Relaxed structures from a DFT study of interstitial H in amorphous In-Zn oxide (In:Zn = 1:3)

They can include metastable forms and reference structures, such as a clean host or a free molecule. Learned potentials proposed many of the starting structures, and made any amorphous part.

A periodic cell (HIn18O81Zn54, charge +1), relaxed in r2SCAN:
154
Lattice="12.3486 0 0 0 12.3486 0 0 0 12.3486" pbc="T T T"
Zn 2.683 0.602 0.014
O 6.029 6.818 0.145
O 7.376 10.863 0.11
O 3.447 5.177 0.235
In 12.336 11.575 0.155
In 5.856 1.766 0.31
In 7.135 8.693 0.342
O 0.993 7.474 0.433
O 4.561 0.052 0.54
In 11.642 2.304 0.453
O 11.373 9.843 0.516
O 7.939 1.39 0.58
O 3.091 2.514 0.643
O 0.883 0.936 0.97
O 8.985 7.904 1.117
Zn 12.323 5.905 1.175
Zn 4.472 6.463 1.269
O 0.408 4.018 1.392
O 7.998 5.076 1.511
Zn 4.051 3.89 1.641
O 3.4 8.108 1.597
Zn 9.669 4.039 1.729
Zn 9.933 9.591 1.677
O 5.725 2.864 2.114
Zn 1.444 8.254 2.115
Zn 7.093 11.216 2.074
O 9.053 11.458 2.196
Zn 9.028 1.113 2.262
O 10.516 2.335 2.26
In 1.655 2.505 2.389
O 6.676 9.239 2.42
Zn 4.04 12.106 2.387
Zn 8.909 6.603 2.614
Zn 6.628 4.474 2.691
O 0.104 6.823 3.039
In 4.76 8.719 3.035
O 5.044 5.899 3.149
O 5.923 12.259 3.162
O 2.656 0.802 3.317
O 10.123 5.141 3.29
O 0.94 9.61 3.318
O 3.225 3.629 3.385
Zn 6.57 1.705 3.539
O 3.845 10.523 3.512
O 11.772 12.264 3.479
O 10.009 9.314 3.6
Zn 1.2 11.695 3.763
Zn 10.206 11.294 3.908
O 8.4 1.707 4.003
Zn 11.324 1.715 3.966
Zn 8.026 9.133 3.958
In 12.151 5 4.059
O 0.474 2.987 4.167
O 8.078 7.245 4.298
Zn 3.777 2.069 4.45
In 11.77 8.383 4.374
O 7.274 4.561 4.536
Zn 3.58 5.189 4.538
Zn 6.367 6.366 4.542
Zn 2.443 9.437 4.727
Zn 5.267 11.212 4.717
O 3.948 8.119 4.854
Zn 9.197 4.447 4.966
O 5.601 2.043 5.203
O 1.693 5.275 5.239
O 6.675 9.918 5.252
O 1.771 11.153 5.566
O 10.775 1.617 5.849
Zn 1.49 3.361 5.842
O 0.996 8.489 5.836
O 9.63 11.273 5.766
Zn 8.774 1.446 5.859
O 10.967 4.741 5.876
O 10.482 7.815 6.015
Zn 5.373 8.62 6.079
O 2.868 2.043 6.181
In 6.483 3.671 6.249
O 4.493 4.52 6.263
O 6.287 6.927 6.39
Zn 8.318 7.473 6.384
Zn 2.73 0.133 6.541
Zn 1.577 6.784 6.45
Zn 7.844 10.854 6.542
O 4.606 11.665 6.515
Zn 5.724 0.865 6.73
O 8.573 3.323 6.709
Zn 10.199 9.547 6.786
Zn 10.969 12.347 6.911
Zn 0.913 10.171 6.982
O 7.598 0.393 7.111
In 11.178 3.132 7.277
Zn 10.753 6.223 7.258
Zn 3.658 3.11 7.601
O 8.409 9.259 7.588
O 11.501 10.657 7.687
O 0.961 3.346 7.812
In 4.996 5.93 7.796
O 8.843 6.294 7.855
O 2.95 6.443 7.889
O 4.66 8.902 7.911
O 0.217 6.457 7.959
O 1.849 0.009 8.237
Zn 5.018 10.782 8.21
O 5.154 1.904 8.271
O 6.46 4.387 8.302
O 11.216 1.322 8.467
H 5.318 8.356 8.476
Zn 1.618 5.099 8.634
O 1.548 9.339 8.675
In 8.543 4.3 8.759
Zn 3.017 8.122 8.844
O 10.636 4.403 8.853
Zn 0.033 8.057 8.877
In 7.523 0.538 9.239
In 0.839 1.518 9.247
Zn 7.777 7.045 9.331
O 5.837 7.16 9.269
O 6.63 10.946 9.303
O 3.636 3.965 9.398
Zn 8.262 9.841 9.486
Zn 4.158 0.916 9.591
Zn 11.042 10.69 9.628
O 8.649 2.241 9.759
Zn 5.53 3.411 9.754
O 4.002 11.296 9.802
In 1.943 11.003 9.887
O 9.241 11.604 9.952
Zn 10.323 1.03 10.142
O 11.228 8.821 10.096
O 0.088 11.865 10.38
O 2.597 1.466 10.543
O 1.248 5.212 10.565
O 8.356 5.543 10.599
O 5.95 0.901 10.685
In 11.474 4.64 10.729
O 3.15 7.933 10.78
O 8.162 8.387 10.767
O 0.212 2.774 10.891
Zn 5.067 7.583 10.943
In 2.444 3.547 11.248
In 5.589 11.212 11.276
O 6.397 3.507 11.496
Zn 8.409 2.831 11.624
Zn 9.347 7.004 11.635
Zn 2.229 6.49 11.664
Zn 11.857 8.277 11.821
O 11.112 6.333 11.942
O 10.589 0.564 12.046
O 5.166 9.325 11.971
O 10.1 3.651 12.134
Zn 7.094 5.25 12.082
O 2.083 10.868 12.068
Zn 3.195 9.29 12.317
Zn 8.9 12.005 12.253

A periodic cell (HIn18O81Zn54, charge +1), relaxed in HSE06:
154
Lattice="12.3486 0 0 0 12.3486 0 0 0 12.3486" pbc="T T T"
Zn 2.671 0.618 0.02
O 6.034 6.828 0.145
O 7.38 10.861 0.099
In 12.342 11.57 0.117
O 3.462 5.177 0.246
In 5.891 1.756 0.299
In 7.139 8.697 0.329
O 0.988 7.454 0.443
O 4.565 0.083 0.531
In 11.639 2.287 0.451
O 11.392 9.851 0.528
O 7.953 1.386 0.576
O 3.023 2.532 0.66
O 0.858 0.911 0.978
O 8.974 7.904 1.116
Zn 12.313 5.894 1.177
Zn 4.479 6.471 1.281
O 0.384 4.004 1.391
O 8 5.058 1.51
Zn 4.043 3.867 1.642
O 3.408 8.124 1.59
Zn 9.68 4.024 1.734
Zn 9.944 9.581 1.678
O 5.724 2.849 2.094
Zn 1.446 8.239 2.117
Zn 7.101 11.217 2.062
O 9.059 11.452 2.194
Zn 9.033 1.107 2.269
O 10.523 2.316 2.257
In 1.633 2.511 2.391
O 6.671 9.243 2.403
Zn 4.052 12.149 2.387
Zn 8.894 6.585 2.613
Zn 6.622 4.462 2.688
In 4.751 8.786 3
O 5.045 5.865 3.137
O 0.086 6.807 3.055
O 5.933 12.262 3.155
O 2.645 0.818 3.309
O 10.12 5.126 3.299
O 0.945 9.589 3.329
O 3.207 3.624 3.382
O 3.84 10.561 3.502
Zn 6.562 1.706 3.55
O 10.023 9.308 3.602
O 11.781 12.264 3.575
Zn 1.215 11.694 3.781
Zn 8.023 9.124 3.944
Zn 10.208 11.282 3.911
O 8.393 1.705 4.001
Zn 11.322 1.722 3.986
In 12.135 4.999 4.076
O 0.463 3.002 4.164
O 8.07 7.246 4.296
In 11.778 8.375 4.372
Zn 3.761 2.079 4.457
O 7.266 4.561 4.532
Zn 3.57 5.176 4.528
Zn 6.359 6.364 4.531
Zn 2.447 9.429 4.726
Zn 5.269 11.221 4.715
O 3.985 8.15 4.808
Zn 9.191 4.435 4.973
O 5.595 2.056 5.212
O 1.683 5.276 5.236
O 6.68 9.928 5.24
O 1.792 11.14 5.584
Zn 1.485 3.365 5.839
O 1.002 8.468 5.829
O 9.624 11.285 5.771
Zn 8.76 1.465 5.865
O 10.755 1.65 5.873
O 10.967 4.734 5.89
O 10.497 7.828 6.01
Zn 5.383 8.625 6.066
O 2.858 2.046 6.183
In 6.469 3.692 6.239
O 4.49 4.528 6.266
O 6.275 6.924 6.381
Zn 8.306 7.474 6.394
Zn 1.565 6.766 6.468
Zn 7.842 10.865 6.536
O 4.625 11.676 6.52
Zn 2.738 0.131 6.552
Zn 5.719 0.889 6.748
O 8.536 3.339 6.705
Zn 10.188 9.559 6.774
Zn 10.971 0.006 6.9
Zn 0.912 10.135 6.966
O 7.588 0.402 7.123
Zn 10.755 6.234 7.244
In 11.196 3.139 7.298
Zn 3.657 3.113 7.604
O 8.405 9.262 7.579
O 11.514 10.656 7.663
O 0.961 3.352 7.816
In 4.996 5.936 7.785
O 8.844 6.291 7.856
O 2.957 6.444 7.895
O 4.671 8.904 7.9
O 0.212 6.457 7.979
Zn 5.018 10.78 8.216
O 1.919 0.061 8.279
O 5.132 1.911 8.287
O 6.452 4.394 8.294
O 11.249 1.321 8.464
H 5.319 8.354 8.459
In 8.536 4.301 8.742
Zn 1.626 5.101 8.659
O 1.571 9.349 8.674
Zn 3.035 8.125 8.846
O 10.62 4.376 8.874
Zn 0.06 8.066 8.889
In 7.53 0.525 9.242
In 0.849 1.53 9.261
Zn 7.762 7.025 9.34
O 5.824 7.159 9.257
O 6.632 10.95 9.306
O 3.617 3.966 9.413
Zn 8.255 9.838 9.482
Zn 4.138 0.906 9.594
Zn 11.059 10.689 9.605
O 8.645 2.23 9.745
Zn 5.52 3.419 9.748
O 4.01 11.288 9.814
In 1.954 11.012 9.876
O 9.25 11.601 9.927
Zn 10.323 1.031 10.123
O 11.255 8.83 10.103
O 0.104 11.862 10.361
O 2.596 1.489 10.562
O 1.239 5.199 10.588
O 8.341 5.526 10.596
O 5.966 0.889 10.681
In 11.468 4.625 10.739
O 3.157 7.918 10.781
O 8.159 8.379 10.761
O 0.198 2.768 10.892
Zn 5.076 7.582 10.942
In 2.438 3.552 11.259
In 5.595 11.218 11.274
O 6.395 3.496 11.493
Zn 8.417 2.827 11.605
Zn 9.335 6.985 11.636
Zn 2.237 6.481 11.679
Zn 11.854 8.276 11.835
O 11.105 6.323 11.933
O 10.6 0.554 12.026
O 5.179 9.336 11.96
O 2.083 10.865 12.044
O 10.105 3.637 12.137
Zn 7.08 5.243 12.087
Zn 3.205 9.29 12.292
Zn 8.907 12.008 12.251

A periodic cell (HIn18O81Zn54, charge +1), relaxed in r2SCAN:
154
Lattice="12.3486 0 0 0 12.3486 0 0 0 12.3486" pbc="T T T"
O 6.036 6.826 0.125
O 7.369 10.862 0.103
In 0.011 11.6 0.17
In 5.746 1.802 0.314
O 3.459 5.224 0.27
In 7.133 8.706 0.33
O 1 7.448 0.431
In 11.603 2.308 0.474
O 3.488 2.508 0.534
O 4.547 12.331 0.544
O 7.873 1.347 0.573
O 11.452 9.842 0.597
O 0.962 1.026 0.9
O 8.993 7.921 1.111
Zn 12.345 5.865 1.161
O 0.459 3.968 1.324
Zn 4.501 6.506 1.288
O 7.989 5.132 1.527
O 3.417 8.136 1.6
Zn 4.096 3.932 1.732
Zn 9.929 9.626 1.667
Zn 9.639 4.063 1.771
Zn 1.455 8.246 2.106
Zn 7.083 11.229 2.059
Zn 9.009 1.088 2.219
O 5.769 2.858 2.169
O 9.034 11.428 2.23
O 10.482 2.344 2.274
In 1.648 2.487 2.4
O 6.672 9.239 2.412
Zn 4.025 12.062 2.389
Zn 8.89 6.641 2.634
Zn 6.673 4.454 2.713
O 0.122 6.791 3.019
O 5.019 5.827 3.14
In 4.769 8.743 3.058
O 5.894 12.215 3.182
O 2.644 0.785 3.304
O 10.116 5.172 3.314
O 0.944 9.583 3.33
O 3.189 3.595 3.398
O 11.776 12.243 3.413
Zn 6.564 1.658 3.541
O 10.002 9.284 3.592
O 3.81 10.514 3.566
Zn 1.188 11.657 3.776
Zn 11.306 1.69 3.942
Zn 10.206 11.279 3.903
O 8.393 1.635 3.988
Zn 8.014 9.144 3.965
O 0.448 2.983 4.149
In 12.144 5.003 4.084
O 8.015 7.251 4.313
In 11.758 8.352 4.349
Zn 3.784 2.032 4.456
O 7.294 4.563 4.556
Zn 3.561 5.174 4.556
Zn 6.309 6.341 4.57
Zn 2.443 9.399 4.737
O 3.958 8.068 4.842
Zn 5.267 11.18 4.755
Zn 9.208 4.465 4.993
O 5.605 2.009 5.219
O 1.681 5.251 5.259
O 6.655 9.865 5.284
O 1.721 11.129 5.602
Zn 8.765 1.424 5.841
O 10.764 1.581 5.804
Zn 1.46 3.328 5.836
O 0.997 8.431 5.812
O 9.623 11.216 5.761
O 10.984 4.726 5.891
O 10.486 7.782 6.001
O 2.83 2.006 6.161
In 6.499 3.647 6.24
O 4.487 4.473 6.246
Zn 5.33 8.548 6.16
O 6.24 6.83 6.439
Zn 8.265 7.443 6.37
Zn 2.728 0.088 6.539
Zn 1.574 6.753 6.484
O 4.601 11.632 6.547
Zn 7.829 10.822 6.559
Zn 5.743 0.813 6.739
O 8.609 3.301 6.703
Zn 10.183 9.499 6.792
Zn 10.932 12.304 6.888
Zn 0.86 10.064 6.952
O 7.62 0.376 7.129
In 11.135 3.082 7.262
Zn 10.753 6.206 7.266
Zn 3.663 3.086 7.554
O 8.403 9.233 7.621
O 11.492 10.618 7.694
O 0.947 3.339 7.812
O 8.836 6.294 7.837
In 4.938 5.797 7.875
O 2.913 6.4 7.927
O 4.67 8.84 7.948
O 0.197 6.482 8.011
O 5.09 1.853 8.24
Zn 5.02 10.679 8.242
O 6.493 4.319 8.292
O 2.096 0.14 8.363
O 11.22 1.246 8.391
Zn 1.529 5.089 8.648
H 5.492 8.021 8.688
O 1.538 9.325 8.66
In 8.552 4.309 8.762
O 10.64 4.428 8.808
Zn 3.053 8.142 8.799
Zn 12.346 8.08 8.925
In 0.822 1.548 9.243
In 7.558 0.542 9.267
O 3.854 4.076 9.32
Zn 7.858 7.094 9.321
O 5.857 7.178 9.265
O 6.64 10.968 9.317
Zn 3.938 0.824 9.408
Zn 8.274 9.879 9.512
Zn 11.03 10.762 9.637
Zn 5.662 3.186 9.716
O 8.666 2.267 9.785
O 3.992 11.248 9.84
In 1.927 10.953 9.893
O 9.248 11.643 10.007
O 11.235 8.889 10.146
Zn 10.429 1.225 10.208
O 0.119 11.891 10.37
O 2.552 1.648 10.543
O 1.276 4.991 10.61
O 8.371 5.579 10.587
O 5.912 0.966 10.651
O 12.015 2.552 10.724
In 11.41 4.589 10.733
O 3.123 7.894 10.764
O 8.181 8.403 10.767
Zn 5.032 7.587 10.97
In 2.868 3.66 11.202
In 5.588 11.254 11.269
O 6.412 3.526 11.503
Zn 2.17 6.454 11.622
Zn 8.366 2.811 11.673
Zn 9.367 7.01 11.658
O 11.145 6.318 11.909
Zn 11.867 8.3 11.854
O 5.167 9.334 11.934
O 10.598 0.509 12.143
Zn 7.115 5.259 12.076
O 2.074 10.867 12.067
O 10.027 3.684 12.205
Zn 8.882 12.004 12.173
Zn 2.732 0.658 12.311
Zn 3.206 9.297 12.305

A periodic cell (HIn18O81Zn54, charge +1), relaxed in HSE06:
154
Lattice="12.3486 0 0 0 12.3486 0 0 0 12.3486" pbc="T T T"
O 6.033 6.828 0.132
O 7.372 10.85 0.093
In 0.029 11.606 0.142
In 5.763 1.804 0.294
O 3.447 5.219 0.278
In 7.133 8.705 0.322
O 3.613 2.513 0.413
In 11.605 2.299 0.469
O 0.992 7.426 0.45
O 4.552 12.328 0.537
O 7.88 1.338 0.567
O 11.468 9.864 0.606
O 0.974 1.032 0.904
O 8.985 7.923 1.109
Zn 12.34 5.848 1.175
O 0.452 3.942 1.344
Zn 4.494 6.497 1.299
O 7.987 5.115 1.532
O 3.425 8.146 1.594
Zn 4.065 3.881 1.712
Zn 9.941 9.622 1.668
Zn 9.641 4.046 1.776
Zn 7.083 11.23 2.043
Zn 1.464 8.229 2.115
Zn 9.016 1.077 2.213
O 5.768 2.843 2.164
O 9.033 11.419 2.234
O 10.494 2.327 2.268
O 6.661 9.239 2.398
Zn 4.036 12.089 2.388
In 1.569 2.468 2.467
Zn 8.875 6.624 2.634
Zn 6.653 4.447 2.709
O 0.109 6.776 3.044
In 4.757 8.795 3.031
O 5.008 5.802 3.139
O 5.902 12.216 3.18
O 2.636 0.797 3.299
O 10.116 5.156 3.32
O 0.949 9.566 3.341
O 3.15 3.576 3.37
Zn 6.567 1.656 3.548
O 11.781 12.255 3.481
O 10.017 9.279 3.594
O 3.805 10.541 3.559
Zn 1.19 11.644 3.795
Zn 8.009 9.137 3.949
Zn 10.205 11.27 3.906
O 8.4 1.633 3.984
Zn 11.266 1.694 3.972
In 12.124 5.009 4.114
O 0.41 2.994 4.186
O 8.007 7.253 4.312
In 11.767 8.351 4.352
Zn 3.778 2.042 4.456
O 7.285 4.569 4.549
Zn 3.546 5.153 4.531
Zn 6.3 6.344 4.563
Zn 2.449 9.399 4.745
O 3.987 8.1 4.809
Zn 5.269 11.183 4.753
Zn 9.199 4.458 4.995
O 5.606 2.023 5.226
O 1.675 5.251 5.256
O 6.66 9.874 5.277
O 1.739 11.126 5.615
Zn 8.748 1.438 5.848
O 10.738 1.6 5.838
O 0.999 8.43 5.814
O 9.624 11.221 5.768
Zn 1.453 3.336 5.855
O 10.976 4.721 5.907
O 10.501 7.792 5.992
O 2.828 2.016 6.16
In 6.494 3.669 6.226
O 4.488 4.481 6.236
Zn 5.33 8.557 6.157
O 6.222 6.83 6.434
Zn 8.242 7.447 6.382
Zn 1.565 6.75 6.489
O 4.616 11.646 6.549
Zn 2.738 0.092 6.553
Zn 7.832 10.827 6.554
O 8.581 3.315 6.698
Zn 5.744 0.832 6.753
Zn 10.174 9.503 6.785
Zn 10.929 12.304 6.897
Zn 0.865 10.062 6.954
O 7.615 0.379 7.141
In 11.135 3.086 7.282
Zn 10.748 6.22 7.254
Zn 3.689 3.089 7.543
O 8.4 9.233 7.617
O 11.495 10.607 7.692
O 0.931 3.343 7.818
O 8.835 6.292 7.836
In 4.928 5.801 7.861
O 2.911 6.401 7.927
O 4.674 8.843 7.947
O 0.185 6.491 8.018
Zn 5.012 10.679 8.247
O 5.088 1.86 8.257
O 6.495 4.336 8.272
O 2.092 0.151 8.369
O 11.238 1.248 8.393
In 8.547 4.312 8.749
Zn 1.507 5.101 8.655
H 5.498 8.005 8.691
O 1.555 9.338 8.669
O 10.625 4.409 8.827
Zn 3.065 8.143 8.803
Zn 0.022 8.098 8.932
In 0.821 1.554 9.244
In 7.566 0.53 9.27
O 3.872 4.093 9.311
Zn 7.846 7.074 9.329
O 5.843 7.169 9.256
O 6.638 10.971 9.317
Zn 3.939 0.835 9.428
Zn 8.259 9.873 9.512
Zn 11.041 10.751 9.637
Zn 5.68 3.208 9.704
O 8.666 2.255 9.767
O 3.993 11.262 9.844
In 1.935 10.971 9.886
O 9.25 11.636 10.006
Zn 10.436 1.227 10.203
O 11.253 8.882 10.163
O 0.125 11.89 10.362
O 2.533 1.673 10.526
O 1.277 4.981 10.615
O 8.37 5.571 10.583
O 5.938 0.95 10.651
O 12.012 2.552 10.727
In 11.402 4.578 10.741
O 3.126 7.878 10.766
O 8.174 8.393 10.764
Zn 5.036 7.582 10.972
In 2.894 3.68 11.168
In 5.593 11.256 11.268
O 6.442 3.521 11.487
Zn 2.168 6.448 11.637
Zn 8.375 2.799 11.657
Zn 9.369 7.002 11.658
O 11.145 6.3 11.91
Zn 11.872 8.305 11.879
O 5.178 9.337 11.917
O 2.07 10.861 12.043
O 10.615 0.502 12.142
Zn 7.114 5.259 12.08
O 10.034 3.669 12.207
Zn 8.884 12.004 12.157
Zn 2.748 0.7 12.306
Zn 3.216 9.297 12.282

A periodic cell (HIn18O81Zn54, charge -1), relaxed in r2SCAN:
154
Lattice="12.3486 0 0 0 12.3486 0 0 0 12.3486" pbc="T T T"
Zn 2.726 0.622 0.028
O 3.335 5.244 0.021
O 6 6.86 0.149
O 7.336 10.845 0.123
In 0.005 11.589 0.162
In 5.876 1.763 0.298
In 7.057 8.689 0.347
In 11.677 2.291 0.399
O 7.983 1.371 0.459
O 0.966 7.482 0.452
O 11.35 9.868 0.494
O 4.563 0.026 0.555
O 3.169 2.57 0.665
O 0.933 0.961 0.96
O 8.959 7.932 1.071
Zn 0.003 5.906 1.187
Zn 4.417 6.37 1.234
O 0.434 4.019 1.356
O 8.107 5.046 1.512
H 5.466 4.911 1.575
O 3.393 8.078 1.564
Zn 9.896 9.622 1.649
Zn 4.221 3.857 1.651
Zn 9.793 4.054 1.685
Zn 9.082 1.086 2.116
Zn 1.469 8.279 2.119
Zn 7.08 11.124 2.09
O 10.56 2.329 2.216
O 5.821 2.534 2.22
O 9.032 11.433 2.185
In 1.714 2.56 2.371
O 6.591 9.162 2.449
Zn 4.057 12.065 2.395
Zn 6.776 4.18 2.578
Zn 8.941 6.599 2.558
O 0.133 6.831 3.067
In 4.66 8.541 3.174
O 5.912 12.087 3.239
O 2.685 0.83 3.309
O 10.187 5.14 3.275
O 0.903 9.628 3.311
O 3.293 3.689 3.371
O 4.796 6.371 3.409
O 3.767 10.451 3.43
O 11.749 12.267 3.401
Zn 6.684 1.453 3.604
O 9.984 9.307 3.577
Zn 1.187 11.744 3.721
O 8.524 1.576 3.94
Zn 11.352 1.723 3.934
Zn 7.99 9.066 3.936
Zn 10.178 11.307 3.889
In 12.185 5.016 4.106
O 0.524 2.997 4.168
O 8.143 7.174 4.259
Zn 3.824 2.105 4.419
O 7.263 4.511 4.429
In 11.731 8.398 4.365
Zn 6.418 6.327 4.453
Zn 3.559 5.275 4.553
Zn 5.179 10.995 4.711
Zn 2.375 9.538 4.772
Zn 9.206 4.505 4.929
O 3.879 8.368 5.136
O 5.645 2.025 5.163
O 1.696 5.289 5.278
O 6.73 9.88 5.274
O 1.686 11.261 5.56
Zn 8.833 1.461 5.82
O 10.839 1.616 5.836
O 9.695 11.265 5.768
Zn 1.56 3.348 5.87
O 10.965 4.774 5.882
O 0.903 8.548 5.854
O 10.425 7.818 6.028
O 2.976 2.066 6.207
In 6.495 3.662 6.196
Zn 5.43 8.672 6.248
O 4.526 4.559 6.257
O 6.369 6.926 6.327
Zn 1.577 6.861 6.443
Zn 8.33 7.51 6.41
Zn 5.675 0.694 6.537
Zn 7.885 10.88 6.525
O 4.551 11.502 6.512
Zn 2.753 0.151 6.569
O 8.611 3.35 6.612
Zn 10.221 9.548 6.829
Zn 10.979 0.002 6.935
O 7.602 0.427 6.995
Zn 0.896 10.25 7.007
In 11.19 3.141 7.259
Zn 10.719 6.234 7.29
Zn 3.878 3.095 7.634
O 8.414 9.297 7.595
In 4.997 6.108 7.683
O 0.941 3.326 7.793
O 11.486 10.665 7.75
O 8.788 6.311 7.904
O 0.199 6.459 7.92
O 2.925 6.462 7.867
O 4.86 8.69 8.097
O 1.805 0.004 8.229
O 5.241 1.659 8.164
O 6.463 4.254 8.232
Zn 5.021 10.591 8.254
O 11.181 1.33 8.482
Zn 1.623 5.088 8.579
O 1.578 9.358 8.639
In 8.515 4.286 8.716
O 10.605 4.403 8.826
Zn 3.124 8.202 8.777
Zn 0.12 8.045 8.88
In 7.152 0.846 9.059
In 0.806 1.496 9.278
O 6.649 11.116 9.257
O 3.621 3.917 9.4
Zn 7.644 6.943 9.402
Zn 8.205 9.912 9.472
Zn 4.127 1.005 9.594
O 5.732 6.344 9.633
O 8.591 2.227 9.702
Zn 11.06 10.63 9.707
O 4.004 11.333 9.766
In 1.973 10.991 9.9
Zn 5.461 4.277 9.999
Zn 10.18 0.957 10.086
O 11.262 8.745 10.099
O 9.307 11.481 10.091
O 0.122 11.845 10.387
O 1.169 5.265 10.477
O 2.571 1.478 10.569
O 8.412 5.503 10.636
O 5.841 0.952 10.727
In 11.445 4.676 10.704
O 3.079 8.031 10.736
O 8.046 8.374 10.696
O 0.251 2.822 10.877
Zn 4.987 7.574 10.879
In 5.588 11.242 11.24
In 2.412 3.599 11.26
Zn 8.396 2.892 11.57
O 6.42 3.594 11.558
Zn 2.152 6.566 11.555
Zn 9.342 7.069 11.579
O 5.154 9.327 11.841
Zn 11.842 8.272 11.851
O 10.614 0.566 12.03
O 11.075 6.33 11.983
O 10.127 3.626 12.085
O 2.09 10.871 12.089
Zn 8.879 11.96 12.101
Zn 7.136 5.336 12.157
Zn 3.22 9.3 12.34

A periodic cell (HIn18O81Zn54, charge -1), relaxed in HSE06:
154
Lattice="12.3486 0 0 0 12.3486 0 0 0 12.3486" pbc="T T T"
Zn 2.717 0.635 0.032
O 3.335 5.232 0.044
O 6.006 6.869 0.146
O 7.338 10.841 0.116
In 0.01 11.586 0.122
In 5.904 1.749 0.29
In 7.062 8.693 0.339
In 11.673 2.274 0.399
O 7.994 1.36 0.451
O 0.958 7.463 0.46
O 11.368 9.876 0.509
O 4.564 0.042 0.551
O 3.113 2.578 0.676
O 0.91 0.937 0.966
O 8.95 7.93 1.073
Zn 12.341 5.896 1.191
Zn 4.422 6.386 1.233
O 0.409 4.005 1.365
O 8.114 5.03 1.51
Zn 4.206 3.845 1.638
H 5.467 4.912 1.573
O 3.392 8.096 1.557
Zn 9.801 4.035 1.69
Zn 9.906 9.616 1.654
Zn 9.082 1.073 2.122
Zn 1.468 8.273 2.115
Zn 7.079 11.121 2.083
O 10.563 2.307 2.212
O 5.82 2.531 2.193
O 9.031 11.422 2.195
In 1.699 2.565 2.371
O 6.587 9.162 2.437
Zn 4.068 12.086 2.399
Zn 6.769 4.179 2.575
Zn 8.924 6.58 2.565
O 0.11 6.813 3.082
In 4.66 8.558 3.152
O 5.918 12.089 3.238
O 2.678 0.843 3.301
O 10.181 5.119 3.287
O 0.906 9.609 3.321
O 3.281 3.694 3.363
O 4.792 6.393 3.402
O 3.771 10.46 3.412
O 11.755 12.27 3.481
Zn 6.662 1.464 3.606
O 10.001 9.301 3.582
Zn 1.197 11.749 3.74
O 8.504 1.593 3.932
Zn 11.35 1.731 3.949
Zn 7.988 9.061 3.927
Zn 10.18 11.295 3.896
In 12.172 5.01 4.118
O 0.518 3.007 4.165
O 8.136 7.179 4.262
Zn 3.809 2.12 4.419
O 7.242 4.524 4.423
In 11.74 8.389 4.362
Zn 3.553 5.278 4.534
Zn 6.408 6.337 4.464
Zn 5.178 10.986 4.703
Zn 2.383 9.535 4.763
Zn 9.198 4.49 4.931
O 3.912 8.4 5.11
O 5.636 2.048 5.166
O 1.69 5.291 5.269
O 6.737 9.884 5.27
O 1.701 11.248 5.577
Zn 8.818 1.479 5.813
O 0.91 8.525 5.842
O 9.684 11.281 5.775
O 10.818 1.645 5.856
Zn 1.557 3.356 5.868
O 10.97 4.767 5.893
O 10.439 7.832 6.025
O 2.969 2.071 6.203
In 6.486 3.683 6.184
O 4.527 4.569 6.26
O 6.363 6.922 6.342
Zn 5.439 8.674 6.252
Zn 8.328 7.515 6.427
Zn 5.67 0.721 6.539
Zn 1.565 6.84 6.455
Zn 7.878 10.894 6.524
O 4.57 11.517 6.506
Zn 2.759 0.15 6.576
O 8.584 3.37 6.598
Zn 10.207 9.565 6.817
Zn 10.981 0.012 6.927
O 7.59 0.443 7
Zn 0.894 10.203 6.985
In 11.205 3.147 7.276
Zn 10.726 6.245 7.272
Zn 3.88 3.097 7.634
O 8.412 9.306 7.593
In 4.991 6.104 7.681
O 11.503 10.666 7.725
O 0.939 3.333 7.794
O 8.799 6.305 7.907
O 0.198 6.457 7.938
O 2.932 6.467 7.868
O 4.864 8.713 8.094
O 5.224 1.66 8.178
O 6.469 4.245 8.224
O 1.875 0.062 8.269
Zn 5.027 10.609 8.258
O 11.207 1.33 8.482
Zn 1.634 5.089 8.601
O 1.6 9.369 8.637
In 8.514 4.286 8.701
O 10.593 4.371 8.848
Zn 3.143 8.204 8.781
Zn 0.154 8.046 8.895
In 7.123 0.864 9.053
In 0.811 1.508 9.293
O 6.655 11.137 9.263
O 3.611 3.922 9.404
Zn 7.644 6.928 9.409
Zn 8.199 9.915 9.475
Zn 4.106 0.984 9.599
O 5.727 6.342 9.614
O 8.577 2.214 9.688
Zn 11.082 10.622 9.684
O 4.011 11.321 9.783
In 1.981 11.003 9.886
Zn 5.463 4.269 9.986
Zn 10.173 0.946 10.063
O 11.299 8.75 10.105
O 9.333 11.459 10.088
O 0.137 11.847 10.365
O 1.166 5.252 10.495
O 2.569 1.502 10.584
O 8.395 5.485 10.637
O 5.838 0.947 10.729
In 11.445 4.659 10.713
O 3.092 8.005 10.738
O 8.043 8.366 10.694
O 0.247 2.82 10.886
Zn 5.003 7.573 10.876
In 5.594 11.247 11.242
In 2.408 3.601 11.267
Zn 8.403 2.886 11.555
O 6.414 3.58 11.555
Zn 2.158 6.555 11.574
Zn 9.326 7.04 11.592
O 5.17 9.334 11.828
Zn 11.836 8.271 11.867
O 10.625 0.56 12.011
O 11.07 6.319 11.972
O 10.134 3.612 12.085
O 2.086 10.865 12.06
Zn 8.884 11.956 12.081
Zn 7.117 5.32 12.169
Zn 3.233 9.302 12.314
